Relaxed surfaces of FeCrP2O8 (P21/m)

Miller indices refer to the conventional cell with roughly a = 4.8 Å, b = 5.8 Å, c = 10.0 Å, beta = 91.0°. A slab's termination, or an adsorbate's site, needn't be the most stable one. Unless it was free, the lattice is the bulk crystal's, which may come from another functional.

A (10-1) slab with H2O added as an adsorbate (8 Cr, 8 Fe, 2 H, 65 O and 16 P atoms), relaxed in r2SCAN+U with the first 34 atoms held:
99
Lattice="5.7078 0 0 0 21.5825 0 0 0 22.1891" pbc="T T F"
O 3.005 6.19 5.946
O 5.553 6.181 5.946
O 3.002 16.975 5.947
O 5.551 16.971 5.948
O 4.234 0.984 6.282
O 4.278 11.781 6.278
Cr 1.422 7.097 6.582
Cr 1.421 17.885 6.583
O 1.402 0.206 6.671
O 1.423 11 6.672
P 4.278 5.875 6.771
P 4.276 16.663 6.772
O 0.244 8.744 7.125
O 2.601 8.745 7.127
O 0.241 19.529 7.129
O 2.599 19.538 7.124
O 4.275 4.419 7.261
O 4.276 15.208 7.264
Fe 1.431 1.976 7.394
O 1.428 3.874 7.38
Fe 1.424 12.769 7.393
O 1.422 14.666 7.38
P 1.422 9.713 7.5
P 1.417 20.502 7.498
P 4.269 1.036 7.746
P 4.278 11.829 7.742
O 4.281 6.777 8.027
O 4.275 17.566 8.028
O 1.426 6.255 8.25
O 3.096 1.96 8.349
O 5.452 1.966 8.315
O 3.1 12.754 8.332
O 5.457 12.753 8.332
O 1.422 17.046 8.252
Fe 4.278 8.63 8.326
Fe 4.272 19.4 8.316
O 4.278 10.526 8.523
O 4.283 21.327 8.539
P 1.423 4.787 8.601
P 1.425 15.567 8.619
Cr 4.272 3.503 8.965
O 1.42 10.122 8.954
Cr 4.28 14.292 8.989
O 1.425 20.903 8.953
O 0.226 4.451 9.563
O 2.605 4.451 9.577
O 0.231 15.238 9.566
O 2.622 15.239 9.564
O 3.072 8.305 10.078
O 5.493 8.278 10.104
O 3.081 19.121 10.117
O 5.47 19.119 10.113
O 4.283 2.662 10.726
Cr 1.443 9.361 10.738
O 4.292 13.476 10.722
Cr 1.419 20.04 10.703
P 4.27 7.94 11.006
P 4.277 18.767 11.062
O 1.418 2.239 11.177
Fe 1.381 4.124 11.306
O 4.212 6.414 11.319
O 1.462 12.985 11.265
O 0.227 0.024 11.359
O 2.588 0.019 11.394
Fe 1.434 14.896 11.383
O 4.281 17.302 11.41
O 0.277 10.765 11.534
O 2.643 10.748 11.561
O 1.43 16.773 11.639
O 1.287 5.974 11.75
P 1.401 0.927 11.965
P 1.469 11.694 12.097
P 4.254 3.034 12.179
P 4.29 13.838 12.184
O 4.274 8.688 12.302
O 4.277 19.675 12.302
Fe 4.272 21.547 12.318
O 1.422 19.137 12.403
O 3.074 4.037 12.523
O 1.479 8.386 12.458
O 3.117 14.84 12.547
O 5.463 14.84 12.545
O 5.417 4.028 12.57
Fe 4.369 10.645 12.75
P 1.477 6.956 12.884
P 1.428 17.666 12.892
O 4.227 1.772 13.022
Cr 4.194 5.621 12.991
O 4.295 12.602 13.035
Cr 4.284 16.442 13.078
O 1.363 1.012 13.427
O 1.451 11.838 13.559
O 0.152 17.381 13.719
O 2.707 17.384 13.717
O 2.662 6.535 13.76
O 0.065 6.806 13.772
H 5.442 7.71 13.99
O 4.912 10.063 14.398
H 5.569 10.676 14.761

A (10-1) slab with H2O added as an adsorbate (8 Cr, 8 Fe, 2 H, 65 O and 16 P atoms), relaxed in r2SCAN+U with the first 34 atoms held:
99
Lattice="5.7078 0 0 0 21.5825 0 0 0 22.1891" pbc="T T F"
O 3.005 6.19 5.946
O 5.553 6.181 5.946
O 3.002 16.975 5.947
O 5.551 16.971 5.948
O 4.234 0.984 6.282
O 4.278 11.781 6.278
Cr 1.422 7.097 6.582
Cr 1.421 17.885 6.583
O 1.402 0.206 6.671
O 1.423 11 6.672
P 4.278 5.875 6.771
P 4.276 16.663 6.772
O 0.244 8.744 7.125
O 2.601 8.745 7.127
O 0.241 19.529 7.129
O 2.599 19.538 7.124
O 4.275 4.419 7.261
O 4.276 15.208 7.264
Fe 1.431 1.976 7.394
O 1.428 3.874 7.38
Fe 1.424 12.769 7.393
O 1.422 14.666 7.38
P 1.422 9.713 7.5
P 1.417 20.502 7.498
P 4.269 1.036 7.746
P 4.278 11.829 7.742
O 4.281 6.777 8.027
O 4.275 17.566 8.028
O 1.426 6.255 8.25
O 3.096 1.96 8.349
O 5.452 1.966 8.315
O 3.1 12.754 8.332
O 5.457 12.753 8.332
O 1.422 17.046 8.252
Fe 4.276 8.616 8.322
Fe 4.272 19.403 8.344
O 4.277 10.531 8.532
O 4.284 21.322 8.537
P 1.426 4.781 8.611
P 1.422 15.573 8.611
Cr 4.279 3.506 8.979
O 1.422 10.11 8.954
Cr 4.277 14.297 8.977
O 1.423 20.897 8.953
O 0.229 4.457 9.562
O 2.622 4.46 9.565
O 0.226 15.249 9.564
O 2.62 15.249 9.563
O 3.081 8.337 10.127
O 5.475 8.337 10.127
O 3.083 19.113 10.138
O 5.472 19.11 10.139
O 4.282 2.682 10.737
Cr 1.424 9.285 10.712
O 4.273 13.449 10.727
Cr 1.423 20.068 10.709
P 4.278 8.013 11.078
O 1.426 13.056 11.14
P 4.277 18.779 11.1
O 1.424 2.262 11.156
O 2.602 0.039 11.346
O 0.246 0.039 11.351
Fe 1.426 4.173 11.362
O 4.278 6.541 11.441
O 0.249 10.833 11.36
O 2.601 10.833 11.36
Fe 1.43 14.983 11.357
O 4.273 17.325 11.495
O 1.425 6.015 11.663
O 1.422 16.812 11.688
P 1.426 0.96 11.94
P 1.425 11.768 11.938
P 4.281 3.077 12.191
P 4.281 13.871 12.172
Fe 4.277 0.021 12.284
O 4.279 8.925 12.308
Fe 4.279 10.823 12.282
O 4.277 19.717 12.315
O 1.425 8.373 12.43
O 1.424 19.176 12.434
O 5.467 14.825 12.537
O 3.102 4.048 12.563
O 5.458 4.05 12.564
O 3.1 14.826 12.556
P 1.425 6.915 12.918
P 1.434 17.726 12.937
O 4.281 1.793 13.019
O 4.286 12.592 13.026
Cr 4.279 5.692 13.104
Cr 4.279 16.453 13.202
O 1.43 1.01 13.405
O 1.426 11.831 13.404
O 0.15 6.607 13.745
O 2.699 6.606 13.745
O 0.169 17.424 13.782
O 2.694 17.422 13.772
H 4.568 14.623 15.095
O 4.466 15.583 15.08
H 5.312 15.955 15.371

A (10-1) slab with H2O added as an adsorbate (8 Cr, 8 Fe, 2 H, 65 O and 16 P atoms), relaxed in r2SCAN+U with the first 34 atoms held:
99
Lattice="5.7078 0 0 0 21.5825 0 0 0 22.1891" pbc="T T F"
O 3.005 6.19 5.946
O 5.553 6.181 5.946
O 3.002 16.975 5.947
O 5.551 16.971 5.948
O 4.234 0.984 6.282
O 4.278 11.781 6.278
Cr 1.422 7.097 6.582
Cr 1.421 17.885 6.583
O 1.402 0.206 6.671
O 1.423 11 6.672
P 4.278 5.875 6.771
P 4.276 16.663 6.772
O 0.244 8.744 7.125
O 2.601 8.745 7.127
O 0.241 19.529 7.129
O 2.599 19.538 7.124
O 4.275 4.419 7.261
O 4.276 15.208 7.264
Fe 1.431 1.976 7.394
O 1.428 3.874 7.38
Fe 1.424 12.769 7.393
O 1.422 14.666 7.38
P 1.422 9.713 7.5
P 1.417 20.502 7.498
P 4.269 1.036 7.746
P 4.278 11.829 7.742
O 4.281 6.777 8.027
O 4.275 17.566 8.028
O 1.426 6.255 8.25
O 3.096 1.96 8.349
O 5.452 1.966 8.315
O 3.1 12.754 8.332
O 5.457 12.753 8.332
O 1.422 17.046 8.252
Fe 4.275 8.62 8.321
Fe 4.272 19.406 8.322
O 4.276 10.53 8.529
O 4.284 21.322 8.537
P 1.426 4.783 8.609
P 1.424 15.571 8.614
Cr 4.278 3.506 8.976
O 1.421 10.106 8.96
Cr 4.278 14.297 8.978
O 1.425 20.901 8.952
O 0.229 4.453 9.561
O 2.62 4.456 9.565
O 0.231 15.241 9.567
O 2.618 15.242 9.566
O 3.061 8.3 10.103
O 5.468 8.315 10.113
O 3.082 19.124 10.121
O 5.475 19.123 10.12
O 4.281 2.67 10.73
Cr 1.42 9.28 10.729
O 4.285 13.483 10.722
Cr 1.424 20.07 10.706
P 4.262 7.953 11.041
P 4.28 18.795 11.071
O 1.427 2.253 11.154
Fe 1.418 4.165 11.35
O 1.444 13.02 11.265
O 0.244 0.032 11.355
O 2.601 0.031 11.363
O 4.269 6.467 11.381
Fe 1.427 14.957 11.368
O 4.279 17.322 11.428
O 0.251 10.796 11.466
O 2.618 10.782 11.474
O 1.407 6.009 11.66
O 1.425 16.802 11.655
P 1.421 0.956 11.946
P 1.446 11.709 12.02
P 4.274 3.065 12.183
P 4.281 13.872 12.176
Fe 4.278 0.011 12.295
O 4.248 8.804 12.296
O 4.279 19.699 12.305
O 1.425 19.16 12.422
O 1.401 8.365 12.458
Fe 4.303 10.715 12.519
O 3.106 14.854 12.548
O 3.094 4.037 12.551
O 5.451 4.036 12.558
O 5.458 14.849 12.551
P 1.412 6.899 12.918
P 1.426 17.703 12.912
O 4.269 1.784 13.016
O 4.277 12.606 13.012
Cr 4.267 5.676 13.075
Cr 4.281 16.482 13.095
O 1.411 1.012 13.41
O 1.454 11.772 13.505
O 0.131 6.603 13.745
O 2.689 6.584 13.738
O 0.152 17.396 13.738
O 2.701 17.395 13.737
H 0.325 10.91 14.203
H 5.46 9.426 14.321
O 5.186 10.355 14.298

A (10-1) slab with NH3 added as an adsorbate (8 Cr, 8 Fe, 3 H, 1 N, 64 O and 16 P atoms), relaxed in r2SCAN+U with the first 34 atoms held:
100
Lattice="5.7078 0 0 0 21.5825 0 0 0 22.1891" pbc="T T F"
O 3.005 6.19 5.946
O 5.553 6.181 5.946
O 3.002 16.975 5.947
O 5.551 16.971 5.948
O 4.234 0.984 6.282
O 4.278 11.781 6.278
Cr 1.422 7.097 6.582
Cr 1.421 17.885 6.583
O 1.402 0.206 6.671
O 1.423 11 6.672
P 4.278 5.875 6.771
P 4.276 16.663 6.772
O 0.244 8.744 7.125
O 2.601 8.745 7.127
O 0.241 19.529 7.129
O 2.599 19.538 7.124
O 4.275 4.419 7.261
O 4.276 15.208 7.264
Fe 1.431 1.976 7.394
O 1.428 3.874 7.38
Fe 1.424 12.769 7.393
O 1.422 14.666 7.38
P 1.422 9.713 7.5
P 1.417 20.502 7.498
P 4.269 1.036 7.746
P 4.278 11.829 7.742
O 4.281 6.777 8.027
O 4.275 17.566 8.028
O 1.426 6.255 8.25
O 3.096 1.96 8.349
O 5.452 1.966 8.315
O 3.1 12.754 8.332
O 5.457 12.753 8.332
O 1.422 17.046 8.252
Fe 4.276 8.613 8.344
Fe 4.272 19.407 8.322
O 4.277 10.532 8.532
O 4.284 21.321 8.537
P 1.427 4.783 8.61
P 1.423 15.572 8.613
Cr 4.278 3.508 8.976
O 1.422 10.108 8.954
Cr 4.277 14.295 8.98
O 1.425 20.899 8.953
O 0.229 4.458 9.561
O 2.623 4.461 9.565
O 0.227 15.248 9.565
O 2.62 15.248 9.565
O 3.084 8.325 10.136
O 5.473 8.323 10.136
O 3.081 19.127 10.127
O 5.475 19.125 10.127
O 4.284 2.659 10.727
Cr 1.423 9.275 10.709
O 4.278 13.473 10.739
Cr 1.423 20.076 10.71
O 1.427 2.266 11.139
P 4.278 7.985 11.097
P 4.278 18.803 11.078
O 1.425 13.054 11.163
O 0.245 10.831 11.345
O 2.6 10.831 11.349
O 0.248 0.042 11.353
O 2.598 0.041 11.359
Fe 1.424 4.194 11.356
Fe 1.424 14.963 11.363
O 4.276 17.331 11.441
O 4.276 6.535 11.491
O 1.42 6.02 11.695
O 1.421 16.806 11.664
P 1.423 0.977 11.935
P 1.423 11.749 11.942
P 4.279 3.078 12.173
P 4.278 13.867 12.194
Fe 4.279 0.031 12.274
O 4.278 8.927 12.311
Fe 4.279 10.811 12.278
O 4.279 19.715 12.308
O 1.426 8.386 12.435
O 1.425 19.164 12.43
O 3.095 4.031 12.546
O 5.464 4.031 12.547
O 3.101 14.84 12.566
O 5.457 14.839 12.566
P 1.424 6.935 12.942
P 1.423 17.707 12.919
O 4.278 1.797 13.023
O 4.277 12.583 13.021
Cr 4.278 16.483 13.104
Cr 4.279 5.65 13.212
O 1.416 1.037 13.402
O 1.419 11.796 13.407
O 0.149 17.399 13.746
O 2.698 17.397 13.746
O 0.163 6.636 13.786
O 2.683 6.63 13.785
H 4.32 3.769 15.149
N 4.285 4.783 15.114
H 3.447 5.1 15.591
H 5.095 5.157 15.598

A (10-1) slab with NH3 added as an adsorbate (8 Cr, 8 Fe, 3 H, 1 N, 64 O and 16 P atoms), relaxed in r2SCAN+U with the first 34 atoms held:
100
Lattice="5.7078 0 0 0 21.5825 0 0 0 22.1891" pbc="T T F"
O 3.005 6.19 5.946
O 5.553 6.181 5.946
O 3.002 16.975 5.947
O 5.551 16.971 5.948
O 4.234 0.984 6.282
O 4.278 11.781 6.278
Cr 1.422 7.097 6.582
Cr 1.421 17.885 6.583
O 1.402 0.206 6.671
O 1.423 11 6.672
P 4.278 5.875 6.771
P 4.276 16.663 6.772
O 0.244 8.744 7.125
O 2.601 8.745 7.127
O 0.241 19.529 7.129
O 2.599 19.538 7.124
O 4.275 4.419 7.261
O 4.276 15.208 7.264
Fe 1.431 1.976 7.394
O 1.428 3.874 7.38
Fe 1.424 12.769 7.393
O 1.422 14.666 7.38
P 1.422 9.713 7.5
P 1.417 20.502 7.498
P 4.269 1.036 7.746
P 4.278 11.829 7.742
O 4.281 6.777 8.027
O 4.275 17.566 8.028
O 1.426 6.255 8.25
O 3.096 1.96 8.349
O 5.452 1.966 8.315
O 3.1 12.754 8.332
O 5.457 12.753 8.332
O 1.422 17.046 8.252
Fe 4.276 8.62 8.321
Fe 4.272 19.407 8.319
O 4.277 10.531 8.529
O 4.284 21.322 8.537
P 1.426 4.783 8.609
P 1.423 15.57 8.614
Cr 4.278 3.506 8.975
O 1.42 10.108 8.959
Cr 4.278 14.296 8.978
O 1.424 20.903 8.951
O 0.23 4.453 9.561
O 2.62 4.455 9.565
O 0.231 15.239 9.568
O 2.617 15.239 9.567
O 3.067 8.301 10.097
O 5.475 8.311 10.107
O 3.082 19.126 10.118
O 5.475 19.126 10.118
O 4.282 2.667 10.729
Cr 1.424 9.284 10.732
O 4.281 13.485 10.724
Cr 1.425 20.07 10.704
P 4.269 7.95 11.033
P 4.279 18.797 11.067
O 1.424 2.251 11.153
Fe 1.423 4.164 11.347
O 1.43 13.014 11.318
O 0.247 0.03 11.358
O 2.603 0.031 11.356
O 4.273 6.461 11.37
Fe 1.43 14.949 11.371
O 4.28 17.324 11.422
O 0.256 10.783 11.508
O 2.619 10.782 11.472
O 1.415 6.004 11.664
O 1.428 16.799 11.654
P 1.425 0.955 11.945
P 1.451 11.694 12.07
P 4.279 3.063 12.182
P 4.284 13.878 12.175
Fe 4.278 0.011 12.29
O 4.259 8.794 12.29
O 4.279 19.7 12.303
O 1.426 19.159 12.418
O 1.416 8.36 12.453
Fe 4.288 10.711 12.513
O 3.109 14.86 12.55
O 5.458 14.863 12.547
O 3.099 4.033 12.551
O 5.456 4.036 12.555
P 1.418 6.9 12.919
P 1.427 17.702 12.909
O 4.28 1.782 13.016
O 4.292 12.621 13.02
Cr 4.273 5.675 13.065
Cr 4.281 16.486 13.088
O 1.427 1.01 13.409
O 1.495 11.729 13.548
O 0.138 6.596 13.746
O 2.696 6.585 13.742
O 0.153 17.398 13.737
O 2.702 17.398 13.737
N 4.856 10.364 14.481
H 0.073 10.811 14.507
H 4.945 9.37 14.667
H 4.25 10.798 15.167

A (10-1) slab (8 Cr, 8 Fe, 64 O and 16 P atoms), relaxed in r2SCAN+U with the first 34 atoms held:
96
Lattice="5.7078 0 0 0 21.5825 0 0 0 22.1891" pbc="T T F"
O 3.005 6.19 5.946
O 5.553 6.181 5.946
O 3.002 16.975 5.947
O 5.551 16.971 5.948
O 4.234 0.984 6.282
O 4.278 11.781 6.278
Cr 1.422 7.097 6.582
Cr 1.421 17.885 6.583
O 1.402 0.206 6.671
O 1.423 11 6.672
P 4.278 5.875 6.771
P 4.276 16.663 6.772
O 0.244 8.744 7.125
O 2.601 8.745 7.127
O 0.241 19.529 7.129
O 2.599 19.538 7.124
O 4.275 4.419 7.261
O 4.276 15.208 7.264
Fe 1.431 1.976 7.394
O 1.428 3.874 7.38
Fe 1.424 12.769 7.393
O 1.422 14.666 7.38
P 1.422 9.713 7.5
P 1.417 20.502 7.498
P 4.269 1.036 7.746
P 4.278 11.829 7.742
O 4.281 6.777 8.027
O 4.275 17.566 8.028
O 1.426 6.255 8.25
O 3.096 1.96 8.349
O 5.452 1.966 8.315
O 3.1 12.754 8.332
O 5.457 12.753 8.332
O 1.422 17.046 8.252
Fe 4.276 8.616 8.324
Fe 4.272 19.406 8.325
O 4.277 10.531 8.531
O 4.284 21.322 8.536
P 1.426 4.782 8.611
P 1.423 15.572 8.613
Cr 4.279 3.507 8.979
O 1.421 10.11 8.954
Cr 4.277 14.296 8.981
O 1.424 20.899 8.952
O 0.229 4.456 9.562
O 2.622 4.458 9.565
O 0.226 15.247 9.565
O 2.619 15.246 9.565
O 3.08 8.33 10.125
O 5.473 8.331 10.125
O 3.081 19.121 10.125
O 5.475 19.121 10.125
O 4.282 2.679 10.735
Cr 1.423 9.28 10.71
O 4.277 13.469 10.737
Cr 1.424 20.072 10.709
P 4.277 8.004 11.076
P 4.278 18.796 11.077
O 1.425 2.256 11.157
O 1.421 13.046 11.158
O 0.247 0.032 11.36
O 2.603 0.032 11.357
Fe 1.426 4.171 11.363
O 4.278 6.531 11.437
O 0.245 10.822 11.364
O 2.602 10.823 11.356
Fe 1.425 14.96 11.365
O 4.278 17.322 11.438
O 1.425 6.01 11.661
O 1.425 16.8 11.662
P 1.426 0.959 11.947
P 1.424 11.749 11.948
P 4.281 3.075 12.189
P 4.279 13.865 12.191
Fe 4.278 0.018 12.297
O 4.277 8.91 12.309
Fe 4.274 10.807 12.299
O 4.278 19.703 12.309
O 1.425 8.368 12.427
O 1.424 19.159 12.426
O 3.101 4.043 12.562
O 5.459 4.044 12.563
O 3.1 14.833 12.565
O 5.457 14.835 12.564
P 1.425 6.912 12.917
P 1.425 17.703 12.917
O 4.281 1.788 13.016
O 4.282 12.579 13.019
Cr 4.279 5.691 13.106
Cr 4.278 16.482 13.107
O 1.429 1.009 13.411
O 1.432 11.799 13.413
O 0.15 6.602 13.743
O 2.699 6.602 13.742
O 0.15 17.393 13.742
O 2.699 17.393 13.743

A (010) slab (8 Cr, 8 Fe, 64 O and 16 P atoms), relaxed in r2SCAN+U:
96
Lattice="4.747 0 0 0.4161 19.5805 0 0 0 25.2347" pbc="T T F"
O 1.461 8.031 7.121
O 1.669 17.821 7.121
O 1.11 3.227 7.179
O 1.319 13.017 7.18
O 0.624 0.528 8.099
O 3.407 3.622 8.127
O 3.899 8.515 8.123
P 0.632 8.811 8.137
O 0.832 10.318 8.1
O 3.615 13.412 8.127
O 4.107 18.306 8.123
P 0.839 18.602 8.138
P 1.934 3.964 8.23
O 1.728 5.464 8.225
P 2.143 13.754 8.23
O 1.936 15.254 8.226
Fe 4.693 2.275 8.419
Cr 2.611 7.155 8.442
Fe 4.901 12.066 8.419
Cr 2.819 16.945 8.442
O 1.315 8.186 9.467
O 1.523 17.977 9.467
O 1.303 3.317 9.56
O 1.511 13.107 9.56
O 3.577 1.672 10.02
O 3.708 6.51 10.007
O 3.785 11.462 10.02
O 3.916 16.301 10.007
P 4.297 0.914 11.194
O 1.043 1.131 11.161
Cr 2.235 2.672 11.189
O 3.332 4.28 11.187
P 3.012 5.755 11.198
O 1.521 6.012 11.158
Fe 0.377 7.554 11.168
O 4.162 9.231 11.18
P 4.505 10.704 11.194
O 1.251 10.922 11.161
Cr 2.443 12.463 11.189
O 3.54 14.071 11.187
P 3.22 15.546 11.198
O 1.729 15.803 11.158
Fe 0.585 17.345 11.168
O 4.37 19.022 11.18
O 3.586 1.657 12.384
O 3.702 6.497 12.398
O 3.794 11.448 12.385
O 3.91 16.287 12.398
O 1.253 3.294 12.836
O 1.461 13.084 12.836
O 1.369 8.133 12.85
O 1.577 17.923 12.85
P 1.943 4.035 14.036
O 1.623 5.51 14.048
Cr 2.72 7.118 14.045
P 0.658 8.876 14.041
P 2.151 13.825 14.036
O 1.831 15.3 14.048
Cr 2.928 16.908 14.045
P 0.866 18.666 14.041
O 0.793 0.559 14.055
Fe 4.578 2.236 14.066
O 3.434 3.778 14.076
O 3.912 8.659 14.074
O 1.001 10.349 14.055
Fe 4.786 12.026 14.066
O 3.642 13.568 14.076
O 4.12 18.449 14.074
O 1.247 3.28 15.228
O 1.378 8.118 15.214
O 1.455 13.07 15.228
O 1.586 17.909 15.214
O 3.652 6.473 15.675
O 3.86 16.264 15.675
O 3.64 1.604 15.767
O 3.848 11.394 15.767
Cr 2.344 2.635 16.793
Fe 0.262 7.515 16.816
Cr 2.552 12.426 16.793
Fe 0.47 17.305 16.816
O 3.227 4.327 17.009
P 3.021 5.827 17.005
O 3.435 14.117 17.009
P 3.228 15.617 17.005
P 4.323 0.979 17.097
O 1.056 1.275 17.112
O 1.548 6.169 17.108
O 4.331 9.262 17.135
P 4.532 10.769 17.097
O 1.264 11.065 17.112
O 1.756 15.959 17.108
O 4.539 19.053 17.135
O 3.494 1.759 18.113
O 3.845 6.563 18.055
O 3.702 11.549 18.113
O 4.053 16.353 18.055

A (10-1) slab (12 Cr, 12 Fe, 96 O and 24 P atoms), relaxed in r2SCAN+U:
144
Lattice="5.7078 0 0 0 21.5825 0 0 0 26.4958" pbc="T T F"
O 3.007 6.221 7.197
O 5.555 6.221 7.197
O 3.007 17.011 7.197
O 5.555 17.011 7.197
O 4.281 0.928 7.508
O 4.281 11.718 7.51
Cr 1.427 7.123 7.847
Cr 1.427 17.913 7.847
O 1.427 0.188 7.98
P 4.281 5.897 8.017
O 1.427 10.98 7.981
P 4.281 16.687 8.018
O 0.249 8.742 8.447
O 2.604 8.742 8.447
O 0.249 19.532 8.446
O 2.604 19.532 8.446
O 4.281 4.431 8.48
O 4.281 15.222 8.481
Fe 1.427 1.984 8.608
O 1.427 3.884 8.593
Fe 1.427 12.775 8.609
O 1.427 14.675 8.594
P 1.427 9.706 8.825
P 1.427 20.496 8.825
P 4.281 1.014 8.971
P 4.281 11.805 8.973
O 4.281 6.77 9.292
O 4.281 17.561 9.292
O 3.105 1.964 9.531
O 5.456 1.964 9.531
O 1.427 6.256 9.499
O 3.105 12.755 9.533
O 5.456 12.755 9.533
O 1.427 17.047 9.499
Fe 4.281 8.604 9.645
Fe 4.281 19.395 9.645
P 1.427 4.779 9.83
O 4.281 10.531 9.799
P 1.427 15.57 9.831
O 4.281 21.322 9.797
Cr 4.281 3.493 10.185
Cr 4.281 14.284 10.186
O 1.427 10.108 10.281
O 1.427 20.899 10.28
O 0.233 4.442 10.784
O 2.62 4.442 10.784
O 0.234 15.233 10.785
O 2.62 15.233 10.785
O 3.08 8.277 11.42
O 5.482 8.277 11.42
O 3.08 19.067 11.419
O 5.482 19.067 11.419
O 4.281 2.631 11.914
O 4.281 13.422 11.916
Cr 1.427 9.261 12.025
Cr 1.427 20.052 12.024
O 1.427 2.193 12.255
O 1.427 12.984 12.257
P 4.281 7.916 12.366
P 4.281 18.707 12.365
Fe 1.427 4.121 12.542
Fe 1.427 14.912 12.544
O 4.281 6.456 12.76
O 0.242 10.775 12.782
O 2.612 10.775 12.782
O 4.281 17.247 12.76
O 0.242 21.567 12.781
O 2.612 21.567 12.781
O 1.427 5.99 12.894
O 1.427 16.781 12.895
P 1.427 0.961 13.132
P 1.427 11.752 13.134
P 4.281 3.033 13.362
P 4.281 13.824 13.363
O 4.281 8.795 13.601
O 4.281 19.586 13.601
O 3.096 4.009 13.713
O 5.466 4.009 13.713
O 1.427 8.329 13.736
O 3.096 14.8 13.715
O 5.466 14.8 13.715
O 1.427 19.12 13.735
Fe 4.281 10.663 13.953
Fe 4.281 21.455 13.952
P 1.427 6.869 14.13
P 1.427 17.66 14.131
O 4.281 1.8 14.239
O 4.281 12.591 14.241
Cr 4.281 5.523 14.471
Cr 4.281 16.315 14.472
O 1.427 1.363 14.58
O 1.427 12.154 14.581
O 0.226 6.508 15.076
O 2.628 6.508 15.076
O 0.226 17.3 15.077
O 2.628 17.3 15.077
O 3.087 10.343 15.712
O 5.474 10.343 15.712
O 3.087 21.134 15.71
O 5.474 21.134 15.71
O 4.281 4.677 16.215
O 4.281 15.468 16.216
Cr 1.427 0.5 16.31
Cr 1.427 11.291 16.311
O 1.427 4.253 16.696
P 4.281 10.006 16.666
O 1.427 15.045 16.699
P 4.281 20.797 16.665
Fe 1.427 6.18 16.85
Fe 1.427 16.972 16.851
O 0.252 2.03 16.963
O 2.602 2.03 16.963
O 4.281 8.529 16.997
O 0.252 12.821 16.964
O 2.602 12.821 16.964
O 4.281 19.32 16.996
O 1.427 8.014 17.204
O 1.427 18.806 17.204
P 1.427 2.98 17.522
P 1.427 13.771 17.525
P 4.281 5.079 17.67
P 4.281 15.871 17.671
O 4.281 0.11 17.902
Fe 4.281 2.01 17.886
O 4.281 10.901 17.903
Fe 4.281 12.801 17.888
O 3.103 6.043 18.049
O 5.458 6.043 18.049
O 1.427 10.353 18.016
O 3.103 16.835 18.05
O 5.458 16.835 18.05
O 1.427 21.145 18.015
O 4.281 3.804 18.515
P 1.427 8.887 18.479
O 4.281 14.596 18.516
P 1.427 19.68 18.478
Cr 4.281 7.662 18.649
Cr 4.281 18.454 18.649
O 1.427 3.066 18.985
O 1.427 13.856 18.988
O 0.153 8.563 19.299
O 2.701 8.563 19.299
O 0.153 19.356 19.299
O 2.701 19.356 19.299
